Relaxed structures: Ag2TcI6

One point defect at a time was put into Ag2TcI6: Ag vacancy; Li interstitial. The perfect cell has 36 atoms. Its lattice was held, and the atoms relaxed.

A neutral Ag vacancy in Ag2TcI6 (R-3), 36-atom cell, relaxed in r2SCAN+rVV10:
{"group": "R3", "cell": {"a": 14.513, "c": 18.717}, "sites": [["Ag", "3a", 0, 0, 0.3285], ["Ag", "9b", 0.0014, 0.502, 0.3292], ["Ag", "9b", 0.1672, 0.8306, 0.0038], ["I", "9b", 0.0028, 0.8479, 0.9144], ["I", "9b", 0.0037, 0.3485, 0.9168], ["I", "9b", 0.015, 0.8301, 0.2499], ["I", "9b", 0.016, 0.6794, 0.4179], ["I", "9b", 0.0174, 0.1799, 0.4176], ["I", "9b", 0.1545, 0.0029, 0.0805], ["I", "9b", 0.1627, 0.4872, 0.4165], ["I", "9b", 0.1728, 0.6812, 0.2527], ["Tc", "3a", 0, 0, 0.9966], ["Tc", "9b", 0.1694, 0.3417, 0.3347]]}

A neutral Ag vacancy in Ag2TcI6 (R-3), 36-atom cell, relaxed in rVV10:
{"group": "R3", "cell": {"a": 14.792, "c": 18.544}, "sites": [["Ag", "3a", 0, 0, 0.3268], ["Ag", "9b", 0.0022, 0.5025, 0.3285], ["Ag", "9b", 0.1671, 0.8309, 0.0047], ["I", "9b", 0.0035, 0.3483, 0.9149], ["I", "9b", 0.0035, 0.8488, 0.9136], ["I", "9b", 0.015, 0.8291, 0.2478], ["I", "9b", 0.0172, 0.6795, 0.4195], ["I", "9b", 0.0177, 0.18, 0.4189], ["I", "9b", 0.1547, 0.0037, 0.0835], ["I", "9b", 0.1633, 0.4873, 0.4184], ["I", "9b", 0.174, 0.1584, 0.5833], ["Tc", "3a", 0, 0, 0.9985], ["Tc", "9b", 0.1694, 0.3418, 0.3341]]}

A neutral Li interstitial in Ag2TcI6 (R-3), 36-atom cell, relaxed in r2SCAN+rVV10:
{"group": "R-3", "cell": {"a": 14.513, "c": 18.717}, "sites": [["Ag", "6c", 0, 0, 0.3152], ["Ag", "18f", 0.0021, 0.5028, 0.6696], ["I", "18f", 0.0029, 0.849, 0.916], ["I", "18f", 0.0047, 0.3494, 0.9173], ["I", "18f", 0.0129, 0.827, 0.2481], ["I", "18f", 0.013, 0.176, 0.4156], ["Li", "3b", 0, 0, 0.5], ["Tc", "3a", 0, 0, 0], ["Tc", "9e", 0, 0.5, 0]]}

A neutral Li interstitial in Ag2TcI6 (R-3), 36-atom cell, relaxed in rVV10:
{"group": "R-3", "cell": {"a": 14.792, "c": 18.544}, "sites": [["Ag", "6c", 0, 0, 0.3133], ["Ag", "18f", 0.0022, 0.5029, 0.6705], ["I", "18f", 0.0036, 0.8496, 0.9142], ["I", "18f", 0.0052, 0.3502, 0.9151], ["I", "18f", 0.0127, 0.8264, 0.2464], ["I", "18f", 0.0134, 0.1767, 0.4172], ["Li", "3b", 0, 0, 0.5], ["Tc", "3a", 0, 0, 0], ["Tc", "9e", 0, 0.5, 0]]}
